Relaxed structures from a DFT study of Al(CH3CH(CH2)CH3)(dmap) adsorbed on Al-terminated θ-CuAl2(001)

They can include metastable forms and reference structures, such as a clean host or a free molecule. Learned potentials proposed many of the starting structures, and made any amorphous part.

A slab (Al81C9Cu30H21NO), relaxed in rev-vdW-DF2 with the first 60 atoms held:
143
Lattice="13.5152 0 0 0 13.5152 0 0 0 25" pbc="T T F"
Al 2.275 0.068 6
Al 5.474 0.428 6
Al 13.447 2.275 6
Al 3.131 2.635 6
Al 7.681 2.771 6
Al 10.88 3.131 6
Al 5.338 4.978 6
Al 8.537 5.338 6
Al 13.087 5.474 6
Al 2.771 5.834 6
Al 10.744 7.681 6
Al 0.428 8.041 6
Al 4.978 8.177 6
Al 8.177 8.537 6
Al 2.635 10.384 6
Al 5.834 10.744 6
Al 10.384 10.88 6
Al 0.068 11.24 6
Al 8.041 13.087 6
Al 11.24 13.447 6
Cu 0 0 7.218
Cu 9.461 1.352 7.218
Cu 5.406 2.703 7.218
Cu 1.352 4.055 7.218
Cu 10.812 5.406 7.218
Cu 6.758 6.758 7.218
Cu 2.703 8.109 7.218
Cu 12.164 9.461 7.218
Cu 8.109 10.812 7.218
Cu 4.055 12.164 7.218
Al 3.987 0.924 8.435
Al 7.186 1.284 8.435
Al 11.736 1.419 8.435
Al 1.419 1.779 8.435
Al 9.393 3.627 8.435
Al 12.591 3.987 8.435
Al 3.627 4.122 8.435
Al 6.826 4.482 8.435
Al 1.284 6.33 8.435
Al 4.482 6.69 8.435
Al 9.033 6.826 8.435
Al 12.232 7.186 8.435
Al 6.69 9.033 8.435
Al 9.889 9.393 8.435
Al 0.924 9.529 8.435
Al 4.122 9.889 8.435
Al 12.096 11.736 8.435
Al 1.779 12.096 8.435
Al 6.33 12.232 8.435
Al 9.529 12.591 8.435
Cu 0 0 9.653
Cu 9.461 1.352 9.653
Cu 5.406 2.703 9.653
Cu 1.352 4.055 9.653
Cu 10.812 5.406 9.653
Cu 6.758 6.758 9.653
Cu 2.703 8.109 9.653
Cu 12.164 9.461 9.653
Cu 8.109 10.812 9.653
Cu 4.055 12.164 9.653
Al 2.296 0.1 10.802
Al 5.503 0.416 10.8
Al 13.427 2.299 10.808
Al 3.14 2.655 10.829
Al 7.697 2.785 10.807
Al 10.896 3.133 10.811
Al 5.275 4.974 10.807
Al 8.539 5.32 10.803
Al 13.108 5.495 10.796
Al 10.744 7.683 10.832
Al 0.426 8.015 10.796
Al 4.979 8.188 10.809
Al 8.205 8.529 10.805
Al 2.621 10.386 10.813
Al 5.83 10.722 10.812
Al 10.394 10.892 10.814
Al 0.088 11.229 10.809
Al 8.032 13.088 10.818
Al 11.238 13.433 10.82
Al 2.745 5.818 10.876
Cu 0.001 0.005 12.127
Cu 9.471 1.35 12.125
Cu 5.43 2.698 12.108
Cu 1.366 4.082 12.145
Cu 10.818 5.424 12.113
Cu 6.756 6.747 12.112
Cu 2.695 8.086 12.131
Cu 12.165 9.451 12.121
Cu 8.111 10.807 12.125
Cu 4.055 12.154 12.122
Al 1.494 1.753 13.027
Al 6.911 4.447 13.038
Al 4.455 6.534 12.978
Al 12.404 7.13 13.026
Al 4 0.906 13.095
Al 7.191 1.234 13.086
Al 11.762 1.506 13.075
Al 9.398 3.638 13.104
Al 12.589 4.004 13.092
Al 9.034 6.859 13.09
Al 6.652 9.032 13.085
Al 9.875 9.341 13.089
Al 0.937 9.549 13.078
Al 4.163 9.862 13.089
Al 12.067 11.733 13.088
Al 1.766 12.045 13.081
Al 6.342 12.267 13.091
Al 9.584 12.572 13.084
Al 3.591 3.771 13.346
Al 1.377 6.316 13.367
O 1.88 6.167 15.206
H 6.459 5.756 15.282
Al 3.442 5.169 15.499
H 0.758 3.687 15.591
H 0.187 8.232 15.83
H 13.504 5.783 15.954
H 1.856 2.394 16.118
H 4.667 7.255 16.235
C 0.93 6.255 16.296
H 5.867 3.631 16.447
C 6.254 5.785 16.375
C 1.294 3.274 16.457
H 7.07 7.802 16.539
C 4.786 6.202 16.56
H 7.562 4.071 16.741
C 0.665 7.703 16.668
H 8.278 6.515 16.783
C 6.521 4.382 16.924
H 1.609 8.214 16.912
N 2.242 4.272 17.005
C 7.23 6.802 16.972
H 0.564 2.975 17.232
C 1.518 5.478 17.48
H 13.505 7.76 17.536
H 4.556 6.211 17.646
H 3.591 2.809 17.701
H 6.344 4.349 18.013
H 2.248 6.111 18.009
C 3.013 3.653 18.103
H 7.089 6.88 18.064
H 0.72 5.199 18.193
H 3.706 4.386 18.53
H 2.334 3.284 18.891

A slab (Al81C9Cu30H21NO), relaxed in rev-vdW-DF2 with the first 60 atoms held:
143
Lattice="13.5152 0 0 0 13.5152 0 0 0 25" pbc="T T F"
Al 2.275 0.068 6
Al 5.474 0.428 6
Al 13.447 2.275 6
Al 3.131 2.635 6
Al 7.681 2.771 6
Al 10.88 3.131 6
Al 5.338 4.978 6
Al 8.537 5.338 6
Al 13.087 5.474 6
Al 2.771 5.834 6
Al 10.744 7.681 6
Al 0.428 8.041 6
Al 4.978 8.177 6
Al 8.177 8.537 6
Al 2.635 10.384 6
Al 5.834 10.744 6
Al 10.384 10.88 6
Al 0.068 11.24 6
Al 8.041 13.087 6
Al 11.24 13.447 6
Cu 0 0 7.218
Cu 9.461 1.352 7.218
Cu 5.406 2.703 7.218
Cu 1.352 4.055 7.218
Cu 10.812 5.406 7.218
Cu 6.758 6.758 7.218
Cu 2.703 8.109 7.218
Cu 12.164 9.461 7.218
Cu 8.109 10.812 7.218
Cu 4.055 12.164 7.218
Al 3.987 0.924 8.435
Al 7.186 1.284 8.435
Al 11.736 1.419 8.435
Al 1.419 1.779 8.435
Al 9.393 3.627 8.435
Al 12.591 3.987 8.435
Al 3.627 4.122 8.435
Al 6.826 4.482 8.435
Al 1.284 6.33 8.435
Al 4.482 6.69 8.435
Al 9.033 6.826 8.435
Al 12.232 7.186 8.435
Al 6.69 9.033 8.435
Al 9.889 9.393 8.435
Al 0.924 9.529 8.435
Al 4.122 9.889 8.435
Al 12.096 11.736 8.435
Al 1.779 12.096 8.435
Al 6.33 12.232 8.435
Al 9.529 12.591 8.435
Cu 0 0 9.653
Cu 9.461 1.352 9.653
Cu 5.406 2.703 9.653
Cu 1.352 4.055 9.653
Cu 10.812 5.406 9.653
Cu 6.758 6.758 9.653
Cu 2.703 8.109 9.653
Cu 12.164 9.461 9.653
Cu 8.109 10.812 9.653
Cu 4.055 12.164 9.653
Al 2.272 0.082 10.822
Al 5.484 0.422 10.822
Al 13.433 2.299 10.795
Al 3.112 2.615 10.804
Al 7.684 2.784 10.807
Al 10.916 3.144 10.809
Al 5.316 4.983 10.797
Al 8.533 5.314 10.802
Al 2.774 5.829 10.825
Al 10.752 7.671 10.82
Al 0.393 7.987 10.767
Al 4.979 8.192 10.809
Al 8.209 8.53 10.796
Al 2.611 10.386 10.813
Al 5.819 10.729 10.815
Al 10.396 10.927 10.79
Al 0.081 11.234 10.813
Al 8.025 13.102 10.808
Al 11.248 13.466 10.843
Al 13.057 5.437 10.885
Cu 13.514 0.017 12.131
Cu 9.491 1.36 12.133
Cu 5.404 2.687 12.119
Cu 1.35 4.075 12.11
Cu 6.752 6.757 12.112
Cu 2.689 8.091 12.125
Cu 12.153 9.457 12.119
Cu 8.091 10.827 12.113
Cu 4.044 12.164 12.134
Cu 10.835 5.415 12.157
Al 11.823 1.644 13.033
Al 9.32 3.65 13.038
Al 1.064 6.411 12.997
Al 9.02 6.882 13.038
Al 9.845 9.38 13.028
Al 3.885 0.953 13.072
Al 7.2 1.259 13.091
Al 1.403 1.825 13.118
Al 3.645 4.15 13.065
Al 6.831 4.476 13.094
Al 4.472 6.634 13.075
Al 6.639 9.045 13.073
Al 0.91 9.524 13.08
Al 4.146 9.867 13.088
Al 12.059 11.755 13.084
Al 1.745 12.025 13.084
Al 6.34 12.298 13.079
Al 9.569 12.577 13.083
Al 12.014 7.316 13.357
Al 12.715 4.176 13.455
O 12.014 7.212 15.245
H 2.563 5.157 15.416
H 10.025 5.301 15.543
Al 13.053 5.669 15.574
H 11.122 9.739 15.732
H 10.057 7.511 15.849
H 10.556 3.707 16.115
C 11.078 7.641 16.259
C 10.332 4.734 16.431
H 1.395 7.185 16.36
H 1.241 3.374 16.534
C 2.364 5.25 16.505
C 11.298 9.1 16.611
C 1.134 6.155 16.677
H 3.837 6.847 16.707
H 2.975 3.18 16.867
C 2.108 3.839 17.035
H 4.506 5.215 16.959
N 11.549 5.332 17.029
H 12.332 9.26 16.954
C 3.623 5.853 17.132
H 9.505 4.725 17.164
H 10.603 9.415 17.405
C 11.289 6.727 17.47
H 12.243 3.492 17.79
H 0.903 6.239 17.76
H 12.175 7.061 18.032
H 1.906 3.86 18.12
H 10.413 6.766 18.145
C 11.991 4.494 18.163
H 3.495 5.973 18.221
H 12.882 4.934 18.626
H 11.189 4.407 18.916

A slab (Al81C9Cu30H21NO), relaxed in rev-vdW-DF2 with the first 60 atoms held:
143
Lattice="13.5152 0 0 0 13.5152 0 0 0 25" pbc="T T F"
Al 2.275 0.068 6
Al 5.474 0.428 6
Al 13.447 2.275 6
Al 3.131 2.635 6
Al 7.681 2.771 6
Al 10.88 3.131 6
Al 5.338 4.978 6
Al 8.537 5.338 6
Al 13.087 5.474 6
Al 2.771 5.834 6
Al 10.744 7.681 6
Al 0.428 8.041 6
Al 4.978 8.177 6
Al 8.177 8.537 6
Al 2.635 10.384 6
Al 5.834 10.744 6
Al 10.384 10.88 6
Al 0.068 11.24 6
Al 8.041 13.087 6
Al 11.24 13.447 6
Cu 0 0 7.218
Cu 9.461 1.352 7.218
Cu 5.406 2.703 7.218
Cu 1.352 4.055 7.218
Cu 10.812 5.406 7.218
Cu 6.758 6.758 7.218
Cu 2.703 8.109 7.218
Cu 12.164 9.461 7.218
Cu 8.109 10.812 7.218
Cu 4.055 12.164 7.218
Al 3.987 0.924 8.435
Al 7.186 1.284 8.435
Al 11.736 1.419 8.435
Al 1.419 1.779 8.435
Al 9.393 3.627 8.435
Al 12.591 3.987 8.435
Al 3.627 4.122 8.435
Al 6.826 4.482 8.435
Al 1.284 6.33 8.435
Al 4.482 6.69 8.435
Al 9.033 6.826 8.435
Al 12.232 7.186 8.435
Al 6.69 9.033 8.435
Al 9.889 9.393 8.435
Al 0.924 9.529 8.435
Al 4.122 9.889 8.435
Al 12.096 11.736 8.435
Al 1.779 12.096 8.435
Al 6.33 12.232 8.435
Al 9.529 12.591 8.435
Cu 0 0 9.653
Cu 9.461 1.352 9.653
Cu 5.406 2.703 9.653
Cu 1.352 4.055 9.653
Cu 10.812 5.406 9.653
Cu 6.758 6.758 9.653
Cu 2.703 8.109 9.653
Cu 12.164 9.461 9.653
Cu 8.109 10.812 9.653
Cu 4.055 12.164 9.653
Al 2.275 0.065 10.827
Al 5.49 0.416 10.807
Al 13.425 2.276 10.812
Al 3.122 2.603 10.799
Al 7.687 2.788 10.814
Al 10.893 3.125 10.816
Al 5.281 4.989 10.783
Al 8.523 5.324 10.809
Al 13.118 5.512 10.767
Al 10.735 7.686 10.821
Al 4.97 8.205 10.809
Al 8.194 8.533 10.814
Al 2.613 10.378 10.801
Al 5.827 10.728 10.807
Al 10.395 10.888 10.814
Al 0.096 11.218 10.791
Al 8.028 13.091 10.817
Al 11.234 13.427 10.811
Al 2.732 5.849 10.861
Al 0.462 8.049 10.872
Cu 9.46 1.351 12.13
Cu 5.406 2.697 12.118
Cu 1.348 4.018 12.104
Cu 10.799 5.4 12.114
Cu 6.746 6.77 12.117
Cu 8.111 10.815 12.122
Cu 4.045 12.162 12.116
Cu 13.512 13.502 12.12
Cu 2.671 8.117 12.166
Cu 12.194 9.43 12.153
Al 12.415 7.07 12.946
Al 4.46 6.611 13.028
Al 1.731 11.938 13.02
Al 3.945 0.929 13.082
Al 7.166 1.223 13.076
Al 11.757 1.471 13.082
Al 1.454 1.74 13.092
Al 9.328 3.647 13.084
Al 12.588 3.968 13.07
Al 3.632 4.117 13.084
Al 6.834 4.489 13.079
Al 9.035 6.867 13.088
Al 6.629 9.064 13.079
Al 9.879 9.354 13.092
Al 4.137 9.893 13.092
Al 12.068 11.72 13.061
Al 6.323 12.252 13.092
Al 9.588 12.571 13.081
Al 1.472 6.126 13.35
Al 0.891 9.464 13.367
O 0.895 8.953 15.208
H 5.006 6.933 15.355
Al 1.875 7.377 15.536
H 12.31 6.912 15.714
H 13.317 11.441 15.677
H 12.422 9.131 15.762
H 3.743 8.96 16.098
C 13.422 9.336 16.194
H 12.986 5.363 16.253
C 4.777 7.089 16.437
H 3.73 5.175 16.549
C 3.517 7.96 16.523
C 12.731 6.381 16.578
H 6.186 8.749 16.557
C 0.015 10.809 16.551
H 5.462 5.074 16.941
H 6.913 7.16 16.912
H 1.03 11.044 16.906
C 4.564 5.703 17.044
C 6.007 7.775 17.038
N 0.443 7.064 17.056
H 12.804 11.063 17.338
H 11.981 6.34 17.388
C 0.146 8.47 17.434
H 3.295 8.155 17.593
H 1.244 5.296 17.887
H 1.026 8.855 17.974
H 4.331 5.783 18.12
H 5.86 7.952 18.117
H 12.79 8.515 18.112
C 0.981 6.312 18.212
H 1.882 6.807 18.591
H 0.228 6.249 19.015

A slab (Al81C9Cu30H21NO), relaxed in rev-vdW-DF2 with the first 60 atoms held:
143
Lattice="13.5152 0 0 0 13.5152 0 0 0 25" pbc="T T F"
Al 2.275 0.068 6
Al 5.474 0.428 6
Al 13.447 2.275 6
Al 3.131 2.635 6
Al 7.681 2.771 6
Al 10.88 3.131 6
Al 5.338 4.978 6
Al 8.537 5.338 6
Al 13.087 5.474 6
Al 2.771 5.834 6
Al 10.744 7.681 6
Al 0.428 8.041 6
Al 4.978 8.177 6
Al 8.177 8.537 6
Al 2.635 10.384 6
Al 5.834 10.744 6
Al 10.384 10.88 6
Al 0.068 11.24 6
Al 8.041 13.087 6
Al 11.24 13.447 6
Cu 0 0 7.218
Cu 9.461 1.352 7.218
Cu 5.406 2.703 7.218
Cu 1.352 4.055 7.218
Cu 10.812 5.406 7.218
Cu 6.758 6.758 7.218
Cu 2.703 8.109 7.218
Cu 12.164 9.461 7.218
Cu 8.109 10.812 7.218
Cu 4.055 12.164 7.218
Al 3.987 0.924 8.435
Al 7.186 1.284 8.435
Al 11.736 1.419 8.435
Al 1.419 1.779 8.435
Al 9.393 3.627 8.435
Al 12.591 3.987 8.435
Al 3.627 4.122 8.435
Al 6.826 4.482 8.435
Al 1.284 6.33 8.435
Al 4.482 6.69 8.435
Al 9.033 6.826 8.435
Al 12.232 7.186 8.435
Al 6.69 9.033 8.435
Al 9.889 9.393 8.435
Al 0.924 9.529 8.435
Al 4.122 9.889 8.435
Al 12.096 11.736 8.435
Al 1.779 12.096 8.435
Al 6.33 12.232 8.435
Al 9.529 12.591 8.435
Cu 0 0 9.653
Cu 9.461 1.352 9.653
Cu 5.406 2.703 9.653
Cu 1.352 4.055 9.653
Cu 10.812 5.406 9.653
Cu 6.758 6.758 9.653
Cu 2.703 8.109 9.653
Cu 12.164 9.461 9.653
Cu 8.109 10.812 9.653
Cu 4.055 12.164 9.653
Al 2.288 0.081 10.817
Al 5.497 0.423 10.808
Al 13.414 2.282 10.799
Al 3.129 2.617 10.806
Al 7.716 2.828 10.765
Al 10.869 3.142 10.824
Al 5.333 4.985 10.825
Al 13.091 5.497 10.803
Al 2.795 5.831 10.802
Al 10.706 7.668 10.81
Al 0.428 8.028 10.806
Al 4.994 8.19 10.812
Al 8.191 8.513 10.798
Al 2.626 10.388 10.822
Al 5.836 10.727 10.821
Al 10.377 10.866 10.841
Al 0.085 11.227 10.809
Al 8.028 13.092 10.81
Al 11.228 13.405 10.792
Al 8.567 5.376 10.883
Cu 9.468 1.361 12.122
Cu 5.421 2.722 12.117
Cu 1.356 4.056 12.112
Cu 6.757 6.74 12.107
Cu 2.711 8.121 12.123
Cu 12.136 9.457 12.13
Cu 8.11 10.797 12.129
Cu 4.062 12.163 12.134
Cu 0.017 13.503 12.115
Cu 10.79 5.397 12.158
Al 11.773 1.431 13.037
Al 12.601 3.928 13.04
Al 7.042 4.41 12.993
Al 12.308 7.165 13.031
Al 9.807 9.182 13.032
Al 3.968 0.948 13.086
Al 7.191 1.275 13.059
Al 1.473 1.768 13.075
Al 3.636 4.179 13.069
Al 1.276 6.337 13.095
Al 4.475 6.662 13.094
Al 6.707 8.99 13.12
Al 0.911 9.551 13.09
Al 4.224 9.861 13.071
Al 12.049 11.754 13.082
Al 1.767 12.028 13.08
Al 6.36 12.295 13.086
Al 9.559 12.578 13.088
Al 9.599 3.504 13.369
Al 8.915 6.65 13.436
O 9.569 3.615 15.265
H 5.622 4.118 15.272
H 11.568 5.547 15.493
Al 8.54 5.175 15.562
H 10.515 1.121 15.774
H 11.544 3.37 15.837
H 7.223 2.321 15.93
H 11.051 7.151 16.053
H 5.54 1.81 16.205
C 10.536 3.225 16.271
C 5.848 3.971 16.351
C 11.275 6.126 16.379
C 6.315 2.526 16.523
C 10.361 1.767 16.652
H 3.754 3.504 16.781
C 6.946 4.969 16.761
H 6.502 5.983 16.825
H 4.165 5.231 16.939
H 9.349 1.585 17.043
N 10.063 5.543 17
C 4.538 4.208 17.107
H 12.111 6.141 17.101
H 11.099 1.479 17.418
C 10.328 4.157 17.467
H 6.551 2.32 17.582
H 9.369 7.397 17.725
H 7.25 4.721 17.799
H 9.445 3.83 18.038
H 11.207 4.132 18.138
C 9.638 6.408 18.121
H 4.687 4.075 18.192
H 8.764 5.974 18.619
H 10.457 6.524 18.852
